Relaxed surfaces of Sr2PbTiO6 (P21/c)

Miller indices refer to the conventional cell with roughly a = 8.2 Å, b = 5.7 Å, c = 5.8 Å, beta = 90.2°. A slab's termination, or an adsorbate's site, needn't be the most stable one. Unless it was free, the lattice is the bulk crystal's, which may come from another functional.

A (100) slab (24 O, 4 Pb, 8 Sr and 4 Ti atoms), relaxed in r2SCAN with the first 16 atoms held:
40
Lattice="5.665 0 0 0 5.6996 0 0 0 29.8275" pbc="T T F"
O 3.87 3.849 13.511
O 1.038 4.701 13.511
Pb 2.88 0 13.715
Pb 0.047 2.85 13.715
O 4.722 0.999 13.919
O 1.89 1.851 13.919
O 0.035 3.105 15.909
O 2.868 5.445 15.909
Sr 2.951 2.869 15.95
Sr 0.118 5.68 15.95
O 1.485 1.421 17.663
O 4.317 1.429 17.663
Ti 2.903 0 17.819
Ti 0.071 2.85 17.819
O 1.49 4.27 17.975
O 4.322 4.279 17.975
O 0.11 3.067 7.708
O 2.942 5.483 7.708
Sr 2.715 2.95 7.918
Sr 5.548 5.599 7.918
O 1.404 1.363 9.452
O 4.237 1.486 9.452
Ti 2.726 0.015 9.567
Ti 5.558 2.835 9.567
O 1.487 4.28 9.742
O 4.319 4.27 9.742
Sr 5.58 0.02 11.541
O 2.94 0.256 11.528
O 0.108 2.594 11.528
Sr 2.748 2.829 11.541
O 2.953 0.312 19.733
O 0.121 2.537 19.733
Sr 2.837 2.881 19.704
Sr 0.005 5.669 19.704
O 4.167 4.061 21.488
O 1.334 4.489 21.488
Pb 2.962 0.056 21.896
Pb 0.129 2.794 21.896
O 4.885 0.941 22.181
O 2.053 1.909 22.181
